Relaxed structures from a DFT study of Zn at the Σ11 (113)[1-10] symmetric tilt grain boundary in fcc Cu

They can include metastable forms and reference structures, such as a clean host or a free molecule. Learned potentials proposed many of the starting structures, and made any amorphous part.

A bicrystal and its third vector (Cu175Zn), relaxed in r2SCAN:
176
Lattice="5.0567 -8.3857 0 5.0567 8.3857 0 0.0001 0 24.0212" pbc="T T T"
Cu 5.703 -6.268 0
Cu 1.91 -2.075 0
Cu 4.439 -2.075 0
Cu 6.967 -2.075 0
Cu 3.175 2.118 0
Cu 5.703 2.118 0
Cu 8.231 2.118 0
Cu 4.439 6.31 0
Cu 3.175 -3.993 1.196
Cu 5.703 -3.993 1.196
Cu 1.91 0.2 1.196
Cu 4.439 0.2 1.196
Cu 6.967 0.2 1.196
Cu 9.495 0.2 1.196
Cu 3.175 4.393 1.196
Cu 5.703 4.393 1.196
Cu 4.439 -5.91 2.204
Cu 3.175 -1.717 2.204
Cu 5.703 -1.717 2.204
Cu 8.231 -1.717 2.204
Cu 1.911 2.476 2.204
Cu 4.439 2.476 2.204
Cu 6.968 2.476 2.204
Cu 5.703 6.668 2.204
Cu 4.439 -3.621 3.329
Cu 6.967 -3.621 3.329
Cu 0.647 0.571 3.328
Cu 3.175 0.571 3.328
Cu 5.703 0.571 3.327
Cu 8.232 0.571 3.328
Cu 4.439 4.764 3.328
Cu 6.968 4.764 3.328
Cu 5.704 -5.534 4.374
Cu 1.911 -1.341 4.373
Cu 4.44 -1.341 4.374
Cu 6.967 -1.341 4.374
Cu 3.175 2.852 4.374
Cu 5.703 2.852 4.373
Cu 8.232 2.852 4.374
Cu 4.439 7.044 4.373
Cu 3.175 -3.242 5.474
Cu 5.704 -3.242 5.476
Cu 1.911 0.951 5.473
Cu 4.44 0.95 5.472
Cu 6.967 0.95 5.472
Cu 9.496 0.951 5.473
Cu 3.175 5.143 5.474
Cu 5.704 5.143 5.473
Cu 4.439 -5.152 6.531
Cu 6.968 -5.152 6.531
Cu 0.647 -0.96 6.529
Cu 3.176 -0.959 6.53
Cu 5.704 -0.959 6.531
Cu 8.232 -0.959 6.53
Cu 4.44 3.234 6.53
Cu 6.968 3.234 6.53
Cu 5.704 -7.054 7.627
Cu 1.911 -2.861 7.629
Cu 4.439 -2.86 7.632
Cu 6.969 -2.86 7.632
Cu 3.178 1.331 7.627
Cu 5.704 1.332 7.629
Cu 8.231 1.331 7.627
Cu 4.44 5.525 7.629
Cu 3.174 -4.773 8.676
Cu 5.704 -4.771 8.676
Cu 1.912 -0.582 8.674
Cu 4.44 -0.579 8.678
Cu 6.968 -0.579 8.678
Cu 9.497 -0.582 8.674
Cu 3.177 3.613 8.676
Cu 5.704 3.611 8.675
Cu 4.434 -6.681 9.79
Cu 3.172 -2.483 9.801
Cu 5.704 -2.482 9.804
Cu 8.236 -2.483 9.801
Cu 1.918 1.705 9.79
Cu 4.442 1.707 9.8
Cu 6.967 1.707 9.8
Cu 5.704 5.894 9.8
Cu 4.432 -4.394 10.81
Cu 6.976 -4.394 10.81
Cu 0.648 -0.227 10.807
Cu 3.178 -0.212 10.813
Cu 5.705 -0.208 10.815
Cu 8.232 -0.212 10.813
Cu 4.442 3.98 10.813
Cu 6.966 3.981 10.813
Zn 5.704 -6.329 12.011
Cu 1.913 -2.134 12.011
Cu 4.441 -2.125 12.011
Cu 6.968 -2.125 12.011
Cu 3.191 2.065 12.011
Cu 5.704 2.062 12.011
Cu 8.218 2.065 12.011
Cu 4.439 6.252 12.011
Cu 4.432 -4.394 13.212
Cu 6.976 -4.394 13.212
Cu 0.647 -0.227 13.215
Cu 3.177 -0.212 13.209
Cu 5.704 -0.208 13.207
Cu 8.231 -0.212 13.209
Cu 4.442 3.98 13.209
Cu 6.966 3.981 13.209
Cu 4.434 -6.681 14.232
Cu 3.173 -2.483 14.22
Cu 5.704 -2.482 14.218
Cu 8.236 -2.483 14.22
Cu 1.917 1.705 14.232
Cu 4.441 1.707 14.222
Cu 6.967 1.707 14.222
Cu 5.704 5.894 14.222
Cu 3.174 -4.773 15.346
Cu 5.704 -4.771 15.346
Cu 1.912 -0.582 15.348
Cu 4.44 -0.58 15.344
Cu 6.968 -0.58 15.344
Cu 9.496 -0.582 15.348
Cu 3.177 3.613 15.346
Cu 5.704 3.611 15.347
Cu 5.704 -7.054 16.395
Cu 1.911 -2.861 16.393
Cu 4.439 -2.86 16.39
Cu 6.969 -2.86 16.39
Cu 3.177 1.331 16.395
Cu 5.704 1.332 16.393
Cu 8.23 1.331 16.395
Cu 4.44 5.525 16.393
Cu 4.439 -5.152 17.491
Cu 6.968 -5.152 17.491
Cu 0.647 -0.96 17.493
Cu 3.176 -0.959 17.492
Cu 5.704 -0.959 17.49
Cu 8.232 -0.959 17.492
Cu 4.44 3.234 17.492
Cu 6.968 3.234 17.492
Cu 3.175 -3.242 18.548
Cu 5.703 -3.242 18.546
Cu 1.911 0.951 18.549
Cu 9.496 0.95 18.549
Cu 3.175 5.143 18.548
Cu 5.704 5.143 18.549
Cu 4.44 0.95 18.55
Cu 6.967 0.95 18.55
Cu 5.703 -5.534 19.647
Cu 1.911 -1.341 19.649
Cu 4.44 -1.341 19.648
Cu 6.967 -1.341 19.648
Cu 3.175 2.852 19.648
Cu 5.703 2.852 19.649
Cu 8.232 2.852 19.648
Cu 4.439 7.044 19.649
Cu 4.439 -3.621 20.693
Cu 6.967 -3.621 20.693
Cu 0.646 0.571 20.694
Cu 3.175 0.571 20.694
Cu 5.703 0.571 20.695
Cu 8.231 0.571 20.694
Cu 4.439 4.764 20.694
Cu 6.968 4.764 20.694
Cu 4.439 -5.91 21.818
Cu 3.175 -1.717 21.818
Cu 5.703 -1.717 21.818
Cu 8.231 -1.717 21.818
Cu 1.91 2.476 21.818
Cu 4.439 2.476 21.818
Cu 6.967 2.476 21.818
Cu 5.703 6.668 21.818
Cu 3.175 -3.993 22.826
Cu 5.703 -3.993 22.826
Cu 1.91 0.2 22.826
Cu 4.439 0.2 22.826
Cu 6.967 0.2 22.826
Cu 9.496 0.2 22.826
Cu 3.174 4.393 22.826
Cu 5.703 4.393 22.826

A bicrystal and its third vector (Cu65Zn), relaxed in r2SCAN:
66
Lattice="3.7926 -4.1928 0 3.7926 4.1928 0 -0.0002 0 24.1296" pbc="T T T"
Cu 1.903 -2.067 0.001
Cu 4.431 -2.066 0.001
Cu 3.167 2.126 0.001
Cu 1.9 0.207 1.198
Cu 4.429 0.207 1.198
Cu 6.957 0.207 1.198
Cu 3.165 -1.712 2.211
Cu 5.694 -1.712 2.211
Cu 4.429 2.481 2.21
Cu 0.636 0.578 3.338
Cu 3.165 0.578 3.337
Cu 5.693 0.578 3.337
Cu 1.9 -1.335 4.388
Cu 4.429 -1.335 4.389
Cu 3.165 2.858 4.388
Cu 3.165 -3.237 5.491
Cu 1.901 0.956 5.491
Cu 4.429 0.956 5.489
Cu 3.165 -0.953 6.553
Cu 5.693 -0.953 6.553
Cu 4.429 3.239 6.553
Cu 4.429 -2.856 7.655
Cu 3.165 1.337 7.654
Cu 5.692 1.337 7.654
Cu 1.9 -0.577 8.708
Cu 4.429 -0.574 8.709
Cu 6.957 -0.577 8.708
Cu 3.161 -2.482 9.828
Cu 1.904 1.711 9.828
Cu 4.429 1.707 9.837
Cu 0.636 -0.222 10.855
Cu 3.158 -0.205 10.859
Cu 5.699 -0.205 10.858
Zn 4.43 -2.139 12.066
Cu 3.177 2.061 12.066
Cu 5.684 2.06 12.065
Cu 0.64 -0.222 13.276
Cu 3.162 -0.205 13.272
Cu 5.703 -0.205 13.273
Cu 3.165 -2.482 14.303
Cu 1.907 1.711 14.303
Cu 4.432 1.706 14.294
Cu 1.903 -0.577 15.423
Cu 4.432 -0.574 15.422
Cu 6.961 -0.577 15.423
Cu 4.432 -2.857 16.476
Cu 3.169 1.336 16.477
Cu 5.696 1.336 16.477
Cu 3.168 -0.953 17.578
Cu 5.697 -0.953 17.578
Cu 4.433 3.239 17.578
Cu 3.168 -3.237 18.64
Cu 1.904 0.955 18.64
Cu 4.433 0.955 18.642
Cu 1.904 -1.335 19.744
Cu 4.433 -1.335 19.742
Cu 3.168 2.858 19.743
Cu 0.64 0.578 20.793
Cu 3.169 0.578 20.794
Cu 5.697 0.577 20.794
Cu 3.168 -1.712 21.92
Cu 5.696 -1.712 21.92
Cu 4.432 2.481 21.922
Cu 1.904 0.207 22.933
Cu 4.433 0.207 22.933
Cu 6.962 0.207 22.933

A bicrystal and its third vector (Cu43Zn), relaxed in r2SCAN:
44
Lattice="5.0567 0 0.0001 -1.2642 4.1928 0 0.0003 -0.0001 24.1104" pbc="T T T"
Cu 0.644 2.121 0
Cu 3.173 2.121 0
Cu 1.907 0.202 1.196
Cu 4.435 0.202 1.196
Cu -0.621 2.476 2.209
Cu 1.907 2.477 2.207
Cu 0.642 0.573 3.333
Cu 3.17 0.573 3.333
Cu 0.642 2.854 4.382
Cu 3.17 2.854 4.381
Cu 1.905 0.954 5.481
Cu 4.433 0.953 5.481
Cu -0.624 3.239 6.541
Cu 1.905 3.239 6.542
Cu 0.639 1.338 7.641
Cu 3.168 1.338 7.637
Cu 0.64 3.62 8.694
Cu 3.167 3.618 8.693
Cu 1.906 1.709 9.814
Cu 4.426 1.71 9.809
Cu -0.632 3.978 10.84
Cu 1.907 3.989 10.846
Zn 0.639 2.053 12.056
Cu 3.167 2.064 12.056
Cu -0.631 3.978 13.271
Cu 1.908 3.989 13.266
Cu 1.906 1.709 14.297
Cu 4.427 1.71 14.303
Cu 0.641 3.62 15.417
Cu 3.168 3.618 15.418
Cu 0.64 1.338 16.47
Cu 3.169 1.338 16.474
Cu -0.622 3.239 17.57
Cu 1.906 3.239 17.568
Cu 1.906 0.954 18.629
Cu 4.435 0.953 18.63
Cu 0.643 2.854 19.729
Cu 3.171 2.854 19.73
Cu 0.644 0.573 20.778
Cu 3.171 0.573 20.778
Cu -0.62 2.476 21.902
Cu 1.908 2.476 21.903
Cu 1.908 0.202 22.915
Cu 4.436 0.202 22.914
